Relaxed structures: WTeS on PtTe2

In the stack, the two sheets are strained by up to about 3% to share a cell.

The stack (Pt3S4Te10W4), relaxed in r2SCAN+rVV10:
21
Lattice="6.7804 0 0 -3.3902 5.872 0 0 0 23.7047" pbc="T T F"
Te -1.128 1.957 6.976
Te 2.259 3.916 6.976
Te -1.131 5.87 6.977
Pt 3.391 1.957 8.399
Pt 0 3.915 8.406
Pt -3.39 5.871 8.408
Te 4.515 0.006 9.833
Te 1.14 1.956 9.828
Te 4.517 3.909 9.836
S 3.7 2.126 13.341
S -1.381 5.067 13.346
S 2.009 5.059 13.35
S 0.303 2.13 13.356
W 0.311 0.17 14.811
W 3.702 0.17 14.81
W -1.388 3.108 14.811
W 2.005 3.105 14.811
Te 0.31 2.127 16.69
Te 3.7 2.127 16.689
Te -1.385 5.064 16.689
Te 2.005 5.063 16.69
